Relaxed structures from a DFT study of interstitial Li at the coherent twin boundary on (111) in InAs (F-43m)

They can include metastable forms and reference structures, such as a clean host or a free molecule. Learned potentials proposed many of the starting structures, and made any amorphous part.

A guest at one site (As120In120Li, charge +1), relaxed in r2SCAN:
241
Lattice="12.9594 -7.4821 0 0 14.9643 0 0 0 35.287" pbc="T T T"
As 6.483 -3.74 2.635
As 10.801 -3.741 2.633
As 0.001 0 2.634
As 4.322 -0.001 2.634
As 8.641 -0.002 2.634
As 2.162 3.742 2.633
As 6.482 3.741 2.633
As 10.8 3.742 2.635
As 0.003 7.483 2.635
As 4.32 7.483 2.635
As 8.642 7.48 2.635
As 2.162 11.223 2.633
In 8.642 -4.99 3.507
In 2.162 -1.247 3.506
In 6.482 -1.246 3.512
In 10.803 -1.247 3.507
In 0.002 2.494 3.506
In 4.322 2.494 3.506
In 8.641 2.492 3.508
In 2.162 6.235 3.513
In 6.48 6.236 3.507
In 10.802 6.235 3.513
In 0.001 9.978 3.507
In 4.323 9.978 3.507
As 8.643 -4.991 6.155
As 2.162 -1.246 6.155
As 6.482 -1.247 6.162
As 10.805 -1.247 6.155
As 0.003 2.494 6.154
As 4.322 2.494 6.154
As 8.64 2.491 6.156
As 2.162 6.236 6.162
As 6.478 6.235 6.155
As 10.802 6.235 6.162
As 0 9.979 6.155
As 4.324 9.979 6.156
In 10.805 -6.233 7.038
In 4.32 -2.492 7.038
In 8.647 -2.496 7.029
In 2.163 1.248 7.03
In 6.48 1.249 7.039
In 10.802 1.247 7.035
In 0.003 4.985 7.038
In 4.323 4.985 7.039
In 8.638 4.986 7.029
In 2.163 8.735 7.03
In 6.482 8.729 7.035
In 0.006 12.472 7.039
As 10.806 -6.228 9.701
As 8.653 -2.501 9.687
As 12.958 -2.502 9.701
As 2.161 1.246 9.691
As 10.801 1.247 9.695
As 6.476 1.254 9.701
As 4.325 4.98 9.701
As 8.629 4.981 9.688
As 2.161 8.743 9.688
As 6.481 8.729 9.695
As 0.01 12.471 9.701
As 4.313 12.471 9.701
In 6.488 -1.251 10.529
In 2.161 6.243 10.528
In 10.793 6.231 10.528
In 2.161 -1.236 10.585
In 10.803 -1.245 10.573
In 0.011 2.488 10.585
In 4.31 2.488 10.585
In 8.642 2.491 10.573
In 12.956 2.494 10.574
In 6.479 6.238 10.573
In 4.324 9.976 10.573
In 8.639 9.973 10.573
As 8.659 -4.997 13.221
As 6.575 -1.301 13.182
As 10.818 -1.258 13.221
As 8.624 2.485 13.221
As 6.465 6.224 13.221
As 10.708 6.181 13.182
As 2.161 6.344 13.182
As 0.003 9.996 13.222
As 4.321 9.995 13.221
As 2.162 -1.21 13.25
As 0.034 2.476 13.251
As 4.289 2.476 13.25
In 10.814 -3.748 14.12
In 4.465 -0.083 14.051
In 8.678 0.004 14.122
In 12.938 0.031 14.122
In 6.468 3.733 14.119
In 10.786 3.707 14.122
In 2.162 3.908 14.051
In 12.817 7.399 14.051
In 4.343 7.512 14.123
In 8.604 7.486 14.122
In 2.162 11.238 14.119
In 6.496 11.189 14.122
Li 2.162 1.248 14.997
As 0.033 0.017 16.73
As 4.292 0.017 16.731
As 2.162 3.706 16.73
As 6.477 -3.738 16.761
As 10.796 -3.739 16.758
As 8.637 0.001 16.761
As 6.486 3.743 16.758
As 10.805 3.744 16.761
As 0.003 7.477 16.761
As 4.321 7.477 16.761
As 8.646 7.483 16.761
As 2.161 11.217 16.757
In 10.81 -6.231 17.634
In 4.311 -2.49 17.634
In 8.636 -2.492 17.648
In 6.473 1.252 17.635
In 0.001 4.977 17.635
In 4.322 4.977 17.635
In 8.645 4.99 17.647
In 2.161 8.724 17.648
In 0.011 12.475 17.635
In 10.801 1.246 17.65
In 6.481 8.729 17.65
In 2.162 1.247 17.819
As 4.327 -2.492 20.277
As 8.642 -2.495 20.286
As 6.481 1.241 20.277
As 10.801 1.246 20.288
As 0.006 4.99 20.277
As 4.317 4.99 20.278
As 8.641 4.987 20.286
As 12.957 4.99 20.277
As 2.161 8.729 20.286
As 6.481 8.728 20.288
As 10.801 8.723 20.277
As 2.161 1.246 20.403
In 8.642 -4.99 21.168
In 12.926 -4.969 21.194
In 6.483 -1.249 21.175
In 10.801 -1.248 21.168
In 4.355 2.512 21.194
In 8.64 2.493 21.168
In 2.161 6.236 21.175
In 6.48 6.234 21.168
In 10.799 6.233 21.174
In 0.001 9.976 21.168
In 4.321 9.976 21.168
In 2.162 13.676 21.194
As 8.643 -4.989 23.808
As 12.956 -4.986 23.827
As 6.483 -1.249 23.812
As 10.802 -1.249 23.807
As 4.326 2.496 23.827
As 8.639 2.493 23.808
As 2.161 6.236 23.812
As 6.48 6.233 23.808
As 10.799 6.233 23.811
As 0.002 9.977 23.808
As 4.321 9.977 23.807
As 2.161 13.711 23.826
In 10.795 -3.739 24.709
In 4.325 -0.003 24.704
In 8.643 0 24.698
In 2.161 3.744 24.704
In 6.487 3.743 24.709
In 10.8 3.738 24.698
In -0.001 7.483 24.698
In 4.323 7.483 24.698
In 8.638 7.482 24.698
In 12.957 7.479 24.703
In 2.161 11.215 24.709
In 6.481 11.22 24.698
As 6.482 -3.742 27.348
As 8.642 -0.001 27.348
As 10.802 3.74 27.348
As 0.002 7.481 27.348
As 4.323 7.481 27.348
As 8.642 7.481 27.348
As 10.8 -3.741 27.356
As 0.002 -0.001 27.352
As 4.322 -0.001 27.352
As 2.162 3.74 27.352
As 6.484 3.741 27.356
As 2.162 11.22 27.356
In 8.64 -4.99 28.232
In 2.162 -1.248 28.232
In 6.484 -1.248 28.23
In 10.802 -1.246 28.232
In 0.002 2.494 28.232
In 4.323 2.494 28.232
In 8.644 2.492 28.232
In 2.163 6.236 28.23
In 6.483 6.237 28.232
In 10.801 6.234 28.23
In 0.001 9.974 28.232
In 4.324 9.974 28.232
As 8.641 -4.989 30.874
As 2.162 -1.248 30.874
As 6.482 -1.248 30.872
As 10.802 -1.247 30.874
As 0.002 2.493 30.874
As 4.322 2.493 30.874
As 8.642 2.493 30.874
As 2.162 6.235 30.872
As 6.482 6.235 30.874
As 10.801 6.234 30.872
As 0.001 9.975 30.874
As 4.323 9.975 30.874
In 10.801 -6.236 31.751
In 4.322 -2.495 31.751
In 8.642 -2.495 31.751
In 2.162 1.246 31.753
In 6.482 1.246 31.752
In 10.802 1.247 31.755
In 0.002 4.988 31.751
In 4.322 4.988 31.751
In 8.642 4.987 31.751
In 2.162 8.729 31.751
In 6.482 8.728 31.755
In 0.002 12.469 31.751
As 10.801 -6.236 34.396
As 4.322 -2.495 34.396
As 8.642 -2.495 34.396
As 2.162 1.247 34.398
As 6.482 1.246 34.397
As 10.802 1.247 34.399
As 0.002 4.988 34.396
As 4.322 4.988 34.396
As 8.641 4.988 34.396
As 2.162 8.729 34.396
As 6.482 8.729 34.4
As 0.002 12.47 34.396
In 6.483 -3.74 35.274
In 10.802 -3.741 35.273
In 0.002 -0.001 35.273
In 4.322 -0.001 35.274
In 8.642 -0.001 35.274
In 2.162 3.742 35.273
In 6.482 3.741 35.273
In 10.801 3.742 35.274
In 0.003 7.482 35.274
In 4.321 7.482 35.274
In 8.642 7.481 35.274
In 2.162 11.223 35.273

A guest at one site (As120In120Li, charge +1), relaxed in r2SCAN:
241
Lattice="12.9594 -7.4821 0 0 14.9643 0 0 0 35.287" pbc="T T T"
As 6.483 -3.732 2.63
As 10.794 -3.732 2.622
As 0.002 0.002 2.63
As 4.32 0.006 2.628
As 8.638 0.002 2.63
As 2.165 3.747 2.63
As 6.476 3.747 2.63
As 10.805 3.75 2.622
As 0 7.488 2.626
As 4.32 7.482 2.622
As 8.64 7.488 2.626
As 2.158 11.233 2.63
In 8.64 -4.984 3.502
In 12.957 -4.98 3.479
In 2.164 -1.239 3.509
In 6.477 -1.239 3.509
In 10.802 -1.24 3.502
In 4.321 2.495 3.509
In 8.644 2.502 3.479
In 2.159 6.242 3.502
In 6.482 6.242 3.502
In 10.798 6.242 3.502
In 0.001 9.98 3.502
In 4.32 9.978 3.479
As 12.913 -4.955 6.132
As 8.687 2.527 6.132
As 4.32 9.928 6.132
As 8.635 -4.978 6.151
As 2.173 -1.234 6.17
As 6.468 -1.234 6.17
As 10.794 -1.239 6.151
As 4.32 2.486 6.17
As 2.162 6.234 6.151
As 6.479 6.234 6.151
As 10.807 6.243 6.151
As 0.006 9.986 6.151
In 8.637 -2.486 7.041
In 12.956 -2.47 7.044
In 10.818 1.248 7.044
In 2.088 1.295 6.996
In 6.553 1.295 6.996
In 4.321 4.99 7.041
In 8.645 5.012 7.044
In 2.148 8.723 7.044
In 6.494 8.723 7.044
In 10.783 8.73 7.044
In 4.321 12.393 6.996
In 0.004 12.478 7.041
Li 4.321 0.007 8.739
As 4.32 -2.474 9.694
As 8.662 -2.501 9.696
As 2.171 1.246 9.694
As 6.469 1.246 9.694
As 10.795 1.242 9.698
As 0.011 4.996 9.698
As 4.32 5.02 9.696
As 8.629 4.996 9.698
As 12.937 4.981 9.696
As 2.153 8.744 9.698
As 6.487 8.744 9.698
As 10.804 8.725 9.698
In 8.65 -4.989 10.597
In 12.94 -4.971 10.596
In 6.533 -1.272 10.628
In 10.809 -1.247 10.597
In 8.659 2.511 10.596
In 12.949 2.493 10.597
In 4.32 2.56 10.628
In 10.79 6.235 10.597
In 2.16 6.253 10.597
In 6.48 6.253 10.597
In 4.32 9.961 10.595
In 2.107 13.693 10.628
As 8.645 -4.985 13.234
As 10.804 -1.244 13.234
As 0.008 2.496 13.231
As 8.632 2.496 13.231
As 12.955 2.497 13.234
As 2.16 6.246 13.234
As 6.48 6.246 13.234
As 10.795 6.238 13.234
As 4.32 9.991 13.231
As 2.157 -1.243 13.253
As 6.484 -1.243 13.253
As 4.32 2.504 13.252
In 6.487 -3.744 14.125
In 10.803 -3.738 14.118
In 4.32 0.005 14.123
In 8.65 0.004 14.125
In 10.796 3.744 14.118
In 2.156 3.756 14.125
In 6.483 3.756 14.125
In 0 7.487 14.124
In 4.32 7.492 14.118
In 8.64 7.487 14.124
In 12.949 7.486 14.125
In 2.153 11.22 14.125
As 12.958 -7.476 16.762
As 6.481 -3.737 16.762
As 10.802 -3.737 16.757
As 4.32 0.006 16.76
As 8.641 0.006 16.762
As 2.159 3.748 16.762
As 6.48 3.748 16.762
As 10.797 3.745 16.757
As 0 7.488 16.762
As 4.32 7.491 16.757
As 8.64 7.488 16.762
As 2.159 11.228 16.762
In 10.798 -6.229 17.646
In 4.319 -2.49 17.643
In 8.642 -2.49 17.642
In 2.159 1.253 17.643
In 6.48 1.253 17.643
In 10.8 1.253 17.646
In -0.001 4.994 17.646
In 4.319 4.997 17.642
In 8.64 4.994 17.646
In 12.956 4.992 17.642
In 2.159 8.734 17.646
In 6.48 8.734 17.646
As 10.799 -6.23 20.285
As 4.319 -2.489 20.283
As 8.64 -2.489 20.282
As 2.16 1.252 20.283
As 6.479 1.252 20.283
As 10.799 1.253 20.286
As 0 4.993 20.286
As 4.319 4.995 20.282
As 8.639 4.993 20.286
As 2.16 8.735 20.286
As 6.479 8.735 20.286
As -0.001 12.475 20.282
In 8.639 -4.983 21.166
In 2.159 -1.242 21.164
In 6.48 -1.242 21.164
In 10.799 -1.242 21.166
In -0.001 2.499 21.166
In 4.319 2.5 21.164
In 8.639 2.499 21.166
In 2.159 6.24 21.166
In 6.479 6.24 21.166
In 10.799 6.24 21.166
In -0.001 9.982 21.166
In 4.319 9.982 21.166
As 8.639 -4.983 23.806
As 2.159 -1.242 23.805
As 6.479 -1.242 23.805
As 10.799 -1.242 23.806
As 0 2.499 23.807
As 4.319 2.5 23.805
As 8.639 2.499 23.807
As 2.159 6.24 23.807
As 6.479 6.24 23.807
As 10.799 6.24 23.806
As -0.001 9.982 23.806
As 4.319 9.982 23.807
In 6.479 -3.736 24.691
In 10.799 -3.736 24.691
In -0.001 0.005 24.691
In 4.319 0.005 24.689
In 8.638 0.005 24.691
In 2.159 3.746 24.691
In 6.478 3.746 24.691
In 10.798 3.746 24.691
In -0.001 7.487 24.69
In 4.319 7.487 24.691
In 8.639 7.487 24.69
In 2.159 11.228 24.691
As 6.48 -3.736 27.344
As 10.799 -3.736 27.344
As 0 0.005 27.344
As 4.32 0.005 27.342
As 8.639 0.005 27.344
As 2.16 3.747 27.344
As 6.479 3.747 27.344
As 10.799 3.746 27.344
As 0 7.488 27.343
As 4.32 7.488 27.344
As 8.639 7.488 27.343
As 2.159 11.229 27.344
In 8.64 -4.983 28.221
In 2.161 -1.241 28.22
In 6.479 -1.241 28.22
In 10.8 -1.241 28.221
In 0 2.5 28.221
In 4.32 2.499 28.22
In 8.639 2.5 28.221
In 2.16 6.241 28.221
In 6.48 6.241 28.221
In 10.799 6.241 28.221
In 0 9.982 28.221
In 4.32 9.982 28.221
As 8.64 -4.983 30.866
As 2.16 -1.241 30.865
As 6.479 -1.241 30.865
As 10.8 -1.242 30.866
As 0 2.499 30.866
As 4.319 2.499 30.865
As 8.639 2.499 30.866
As 2.159 6.241 30.866
As 6.479 6.241 30.866
As 10.798 6.24 30.866
As -0.001 9.981 30.866
As 4.319 9.982 30.866
In 10.8 -6.23 31.742
In 4.32 -2.489 31.741
In 8.639 -2.488 31.738
In 2.16 1.253 31.741
In 6.48 1.253 31.741
In 10.799 1.252 31.742
In 0.001 4.993 31.742
In 4.32 4.993 31.738
In 8.639 4.993 31.742
In 2.16 8.736 31.742
In 6.48 8.736 31.742
In 0 12.476 31.738
As 10.801 -6.23 34.391
As 4.32 -2.488 34.39
As 8.639 -2.488 34.387
As 2.16 1.253 34.39
As 6.48 1.253 34.39
As 10.798 1.252 34.391
As 0.002 4.993 34.391
As 4.32 4.993 34.387
As 8.638 4.993 34.391
As 2.16 8.736 34.391
As 6.48 8.736 34.391
As 0.001 12.476 34.387
In 6.481 -3.733 35.265
In 10.799 -3.734 35.26
In 0.002 0.004 35.265
In 4.32 0.006 35.263
In 8.638 0.004 35.265
In 2.163 3.746 35.265
In 6.478 3.746 35.265
In 10.801 3.748 35.26
In 0 7.488 35.263
In 4.32 7.487 35.26
In 8.64 7.488 35.263
In 2.159 11.231 35.265

A guest at one site (As120In120Li, charge +1), relaxed in r2SCAN:
241
Lattice="12.9594 -7.4821 0 0 14.9643 0 0 0 35.287" pbc="T T T"
As 6.481 -3.741 2.637
As 10.801 -3.741 2.637
As 0.001 0 2.634
As 4.321 0 2.635
As 8.641 0 2.634
As 2.161 3.741 2.635
As 6.481 3.741 2.635
As 10.801 3.741 2.637
As 0.001 7.483 2.637
As 4.321 7.483 2.634
As 8.641 7.483 2.637
As 2.161 11.223 2.637
In 8.641 -4.988 3.514
In 2.161 -1.246 3.511
In 6.482 -1.246 3.511
In 10.801 -1.246 3.513
In 0.002 2.494 3.511
In 4.322 2.494 3.512
In 8.641 2.494 3.511
In 2.162 6.236 3.511
In 6.481 6.236 3.511
In 10.802 6.236 3.513
In 0.002 9.977 3.514
In 4.322 9.976 3.513
As 8.641 -4.988 6.161
As 2.161 -1.246 6.157
As 6.482 -1.246 6.157
As 10.8 -1.246 6.16
As 0.002 2.493 6.157
As 4.321 2.494 6.158
As 8.641 2.493 6.157
As 2.162 6.236 6.157
As 6.48 6.236 6.157
As 10.802 6.236 6.16
As 0.002 9.977 6.161
As 4.321 9.976 6.16
In 10.802 -6.234 7.041
In 4.322 -2.492 7.033
In 8.641 -2.493 7.041
In 2.162 1.248 7.038
In 6.482 1.248 7.038
In 10.801 1.248 7.041
In 0.003 4.988 7.033
In 4.322 4.989 7.038
In 8.64 4.988 7.034
In 2.161 8.729 7.041
In 6.482 8.729 7.041
In 0.003 12.471 7.041
As 10.803 -6.233 9.7
As 4.321 -2.492 9.691
As 8.638 -2.493 9.7
As 2.16 1.247 9.696
As 6.481 1.247 9.696
As 10.798 1.249 9.7
As 0.003 4.987 9.691
As 4.321 4.989 9.696
As 8.639 4.987 9.691
As 2.161 8.727 9.7
As 6.481 8.726 9.7
As 0.004 12.472 9.7
In 8.64 -4.988 10.569
In 2.165 -1.246 10.572
In 6.476 -1.246 10.572
In 10.803 -1.249 10.563
In 0.004 2.497 10.572
In 4.32 2.494 10.563
In 8.637 2.497 10.572
In 2.159 6.231 10.572
In 6.481 6.231 10.572
In 10.797 6.233 10.563
In 0 9.976 10.569
In 4.32 9.98 10.563
As 8.64 -4.988 13.22
As 10.812 -1.253 13.211
As 2.169 -1.246 13.225
As 6.472 -1.246 13.225
As 0.006 2.501 13.225
As 4.321 2.494 13.215
As 8.635 2.501 13.225
As 2.157 6.228 13.225
As 6.484 6.228 13.225
As 10.789 6.229 13.211
As 0.001 9.976 13.22
As 4.321 9.99 13.211
In 6.484 -3.741 14.098
In 10.798 -3.744 14.098
In 4.32 0.012 14.109
In 8.647 -0.004 14.053
In 2.171 3.735 14.109
In 6.47 3.735 14.109
In 10.802 3.738 14.098
In 0.002 7.485 14.098
In 4.32 7.491 14.053
In 8.638 7.485 14.098
In 12.953 7.478 14.053
In 2.157 11.223 14.098
As 6.479 -3.721 16.747
As 10.818 -3.75 16.747
As 8.734 -0.054 16.707
As 10.782 3.733 16.747
As 12.866 7.428 16.707
As 0.017 7.471 16.747
As 8.624 7.471 16.747
As 4.32 7.59 16.707
As 2.161 11.243 16.747
As 4.32 0.037 16.776
As 2.192 3.723 16.775
As 6.448 3.723 16.776
In 4.32 -2.479 17.646
In 8.655 -2.528 17.648
In 2.016 1.164 17.576
In 6.624 1.164 17.577
In 10.837 1.251 17.648
In 0.013 4.98 17.646
In 8.626 4.98 17.646
In 12.944 4.954 17.648
In 4.32 5.154 17.577
In 10.762 8.733 17.648
In 2.138 8.759 17.648
In 6.502 8.76 17.648
Li 4.319 2.494 18.521
As 10.805 -6.233 20.287
As 8.636 -2.49 20.287
As 12.955 -2.491 20.284
As 10.795 1.249 20.287
As 2.19 1.265 20.256
As 6.45 1.264 20.256
As 4.32 4.954 20.256
As 8.645 4.991 20.284
As 2.161 8.724 20.287
As 6.479 8.724 20.287
As 0.004 12.474 20.287
As 4.32 12.465 20.284
In 8.639 -4.988 21.175
In 2.169 -1.242 21.16
In 6.471 -1.242 21.161
In 10.795 -1.244 21.174
In 0.009 2.5 21.161
In 8.63 2.5 21.161
In 2.16 6.225 21.161
In 6.48 6.225 21.161
In 10.804 6.238 21.174
In 0 9.976 21.176
In 4.32 9.971 21.174
In 4.32 2.494 21.343
As 8.64 -4.988 23.811
As 2.155 -1.244 23.801
As 6.485 -1.244 23.802
As 10.8 -1.247 23.811
As 0 2.488 23.801
As 8.639 2.488 23.802
As 2.165 6.238 23.802
As 6.475 6.238 23.802
As 10.799 6.235 23.811
As 0 9.976 23.811
As 4.32 9.977 23.811
As 4.32 2.494 23.925
In 6.48 -3.74 24.697
In 10.8 -3.743 24.697
In 4.32 -0.039 24.724
In 8.641 -0.001 24.706
In 10.798 3.74 24.697
In 2.126 3.76 24.724
In 6.513 3.76 24.724
In 0.001 7.482 24.697
In 4.319 7.484 24.706
In 8.638 7.482 24.697
In 12.957 7.481 24.706
In 2.159 11.225 24.697
As 6.481 -3.74 27.347
As 10.801 -3.742 27.347
As 10.799 3.74 27.347
As 0.002 7.482 27.347
As 8.639 7.482 27.347
As 2.16 11.224 27.347
As 0.001 0 27.353
As 4.32 -0.006 27.366
As 8.64 0 27.353
As 2.155 3.744 27.366
As 6.486 3.744 27.366
As 4.32 7.482 27.353
In 8.641 -4.988 28.229
In 12.955 -4.989 28.241
In 6.485 -1.251 28.241
In 10.803 -1.248 28.231
In 4.321 2.494 28.233
In 8.646 2.493 28.241
In 2.16 6.241 28.241
In 6.482 6.241 28.241
In 10.798 6.234 28.231
In 0.001 9.976 28.229
In 4.321 9.979 28.231
In 2.157 13.714 28.241
As 8.64 -4.988 30.87
As 6.482 -1.248 30.879
As 10.801 -1.247 30.872
As -0.001 2.493 30.879
As 4.32 2.494 30.874
As 8.642 2.493 30.879
As 2.16 6.237 30.879
As 6.481 6.237 30.879
As 10.799 6.235 30.872
As 0.001 9.976 30.87
As 4.32 9.977 30.872
As 2.159 13.716 30.879
In 4.321 -2.495 31.757
In 8.643 -2.496 31.756
In 2.161 1.247 31.756
In 6.481 1.247 31.756
In 10.803 1.246 31.756
In 0 4.989 31.757
In 4.321 4.988 31.756
In 8.642 4.989 31.757
In 12.958 4.987 31.756
In 2.161 8.732 31.756
In 6.481 8.732 31.756
In 10.798 8.728 31.756
As 10.8 -6.235 34.399
As 4.321 -2.494 34.4
As 8.641 -2.495 34.399
As 2.161 1.247 34.399
As 6.481 1.247 34.399
As 10.802 1.247 34.399
As 0.001 4.988 34.4
As 4.321 4.988 34.399
As 8.641 4.988 34.4
As 2.161 8.73 34.399
As 6.481 8.73 34.399
As 0 12.469 34.399
In 6.481 -3.741 35.279
In 10.801 -3.741 35.279
In 0.001 0 35.276
In 4.321 0 35.277
In 8.642 0 35.276
In 2.161 3.741 35.277
In 6.481 3.741 35.277
In 10.801 3.741 35.279
In 0.002 7.483 35.279
In 4.321 7.483 35.276
In 8.641 7.483 35.279
In 2.161 11.224 35.279

A guest at one site (As120In120Li, charge +1), relaxed in r2SCAN:
241
Lattice="12.9594 -7.4821 0 0 14.9643 0 0 0 35.287" pbc="T T T"
In 6.484 -3.741 -0.003
In 6.478 3.741 -0.003
In 0.001 7.487 -0.003
As 6.482 -3.74 2.64
As 10.8 -3.739 2.639
As 0.001 0.002 2.638
As 4.322 0.002 2.639
As 8.641 0.002 2.636
As 2.162 3.743 2.639
As 6.48 3.742 2.64
As 10.801 3.742 2.639
As 0.001 7.485 2.64
As 4.321 7.484 2.636
As 8.64 7.484 2.639
As 2.161 11.224 2.639
In 8.642 -4.986 3.519
In 2.162 -1.245 3.516
In 6.482 -1.245 3.516
In 10.801 -1.244 3.517
In 0.002 2.497 3.516
In 4.321 2.496 3.519
In 8.641 2.496 3.517
In 2.162 6.238 3.517
In 6.481 6.237 3.516
In 10.801 6.237 3.516
In 0.002 9.979 3.519
In 4.322 9.978 3.517
As 8.641 -4.986 6.163
As 2.162 -1.245 6.16
As 6.482 -1.245 6.16
As 10.801 -1.245 6.161
As 0.002 2.497 6.16
As 4.322 2.496 6.162
As 8.641 2.496 6.161
As 2.162 6.237 6.161
As 6.481 6.237 6.161
As 10.801 6.237 6.16
As 0.002 9.978 6.162
As 4.321 9.978 6.161
In 10.802 -6.233 7.042
In 4.322 -2.492 7.043
In 8.641 -2.491 7.044
In 2.161 1.249 7.042
In 6.482 1.249 7.043
In 10.801 1.249 7.044
In 0.002 4.99 7.043
In 4.322 4.991 7.044
In 8.641 4.99 7.043
In 2.162 8.731 7.044
In 6.481 8.731 7.044
In 0.002 12.473 7.041
As 10.802 -6.234 9.697
As 4.321 -2.493 9.699
As 8.639 -2.492 9.7
As 2.16 1.248 9.697
As 6.482 1.249 9.7
As 10.8 1.247 9.7
As 0.001 4.99 9.699
As 4.322 4.99 9.7
As 8.64 4.989 9.699
As 2.161 8.729 9.7
As 6.479 8.731 9.7
As 0.001 12.473 9.697
In 8.641 -4.988 10.569
In 2.161 -1.246 10.572
In 6.479 -1.245 10.576
In 10.8 -1.248 10.575
In 0.001 2.496 10.572
In 4.319 2.494 10.569
In 8.642 2.495 10.575
In 2.161 6.235 10.575
In 6.481 6.237 10.576
In 10.799 6.236 10.572
In 0 9.978 10.569
In 4.319 9.977 10.575
As 8.642 -4.989 13.217
As 2.161 -1.247 13.221
As 6.478 -1.245 13.224
As 10.8 -1.249 13.225
As 0.001 2.495 13.221
As 4.318 2.493 13.216
As 8.642 2.495 13.224
As 2.161 6.233 13.224
As 6.482 6.237 13.225
As 10.8 6.236 13.221
As 0 9.979 13.217
As 4.318 9.978 13.224
In 6.483 -3.743 14.088
In 10.799 -3.745 14.097
In 0 0 14.088
In 4.317 0.003 14.097
In 8.64 0 14.096
In 2.161 3.738 14.097
In 6.476 3.739 14.088
In 10.803 3.743 14.097
In 0 7.486 14.088
In 4.32 7.482 14.096
In 8.643 7.485 14.097
In 2.156 11.225 14.097
As 6.492 -3.748 16.737
As 0 -0.001 16.741
As 8.639 0 16.747
As 6.467 3.734 16.737
As 0 7.496 16.738
As 4.319 7.482 16.747
As 10.797 -3.749 16.751
As 4.314 0.006 16.751
As 2.162 3.733 16.751
As 10.807 3.742 16.751
As 8.645 7.488 16.751
As 2.152 11.225 16.751
In 10.809 -6.241 17.635
In 4.327 -2.499 17.581
In 8.641 -2.492 17.625
In 2.149 1.241 17.635
In 6.48 1.244 17.624
In 10.795 1.247 17.624
In -0.001 4.997 17.581
In 4.317 4.99 17.625
In 8.631 4.983 17.581
In 2.163 8.73 17.624
In 6.478 8.725 17.624
In -0.001 12.481 17.636
As 4.413 -2.549 20.235
As 8.546 4.934 20.235
As -0.001 5.096 20.235
As 8.656 -2.507 20.274
As 2.125 1.228 20.302
As 6.46 1.237 20.274
As 10.799 1.267 20.273
As 4.302 4.975 20.274
As 2.158 8.749 20.273
As 6.497 8.719 20.273
As 10.831 8.709 20.302
As -0.001 12.505 20.302
In 12.957 -4.823 21.103
In 10.656 6.151 21.103
In 2.302 13.633 21.102
In 6.517 -1.245 21.174
In 10.776 -1.217 21.174
In 4.303 2.483 21.174
In 8.622 2.459 21.174
In 6.441 6.237 21.173
In 2.181 6.265 21.174
In 4.334 9.941 21.174
In -0.001 9.99 21.174
In 8.653 9.966 21.174
Li 0 0.001 22.059
As 12.958 -5.026 23.782
As 10.8 -1.252 23.811
As 6.474 -1.247 23.811
As 4.321 2.495 23.811
As 8.641 2.496 23.811
As 2.157 6.23 23.811
As 6.483 6.235 23.811
As 10.829 6.252 23.782
As -0.001 9.972 23.811
As 4.316 9.978 23.812
As 8.636 9.976 23.811
As 2.128 13.734 23.781
In 10.8 -3.751 24.691
In 4.309 0.002 24.692
In 8.638 -0.002 24.707
In 12.958 -0.004 24.704
In 2.156 3.731 24.691
In 6.481 3.741 24.704
In 10.805 3.746 24.691
In 4.318 7.48 24.707
In 8.646 7.484 24.692
In 2.152 11.228 24.691
In 6.476 11.224 24.704
In 12.958 7.48 24.88
As 10.8 -3.74 27.342
As 4.32 -0.002 27.342
As 2.158 3.742 27.342
As 10.797 3.741 27.342
As 8.638 7.48 27.342
As 2.161 11.223 27.341
As 6.482 -3.743 27.351
As 8.639 0 27.353
As 6.476 3.739 27.351
As 0 7.485 27.351
As 4.319 7.482 27.353
As -0.001 0 27.47
In 8.643 -4.99 28.233
In 6.481 -1.249 28.234
In 10.801 -1.245 28.234
In 4.316 2.492 28.233
In 8.637 2.494 28.234
In 2.158 6.237 28.234
In 6.479 6.233 28.234
In 0 9.98 28.233
In 4.322 9.976 28.234
In 2.193 -1.267 28.263
In 0 2.533 28.262
In 10.766 6.216 28.262
As 8.639 -4.987 30.872
As 2.165 -1.249 30.895
As 6.479 -1.247 30.874
As 10.8 -1.247 30.874
As 0 2.5 30.895
As 4.32 2.495 30.872
As 8.64 2.495 30.874
As 2.159 6.235 30.874
As 6.48 6.235 30.874
As 10.795 6.233 30.895
As 0 9.976 30.872
As 4.319 9.977 30.873
In 10.795 -6.232 31.764
In 4.327 -2.498 31.768
In 8.64 -2.493 31.757
In 6.48 1.247 31.756
In 10.799 1.248 31.756
In 2.165 1.25 31.764
In 0 4.997 31.768
In 4.32 4.989 31.757
In 8.633 4.985 31.768
In 2.161 8.73 31.756
In 6.479 8.729 31.756
In 0 12.466 31.765
As 10.799 -6.233 34.404
As 4.323 -2.494 34.407
As 8.64 -2.493 34.398
As 2.161 1.249 34.404
As 6.48 1.248 34.398
As 10.8 1.248 34.398
As 0.001 4.992 34.407
As 4.321 4.989 34.398
As 8.638 4.988 34.407
As 2.16 8.73 34.398
As 6.481 8.73 34.398
As 0.001 12.47 34.404
In 10.8 -3.738 35.283
In 0.001 0.001 35.283
In 4.322 0.002 35.283
In 8.641 0.002 35.28
In 2.162 3.744 35.283
In 10.8 3.741 35.283
In 4.321 7.484 35.28
In 8.639 7.484 35.283
In 2.162 11.223 35.283
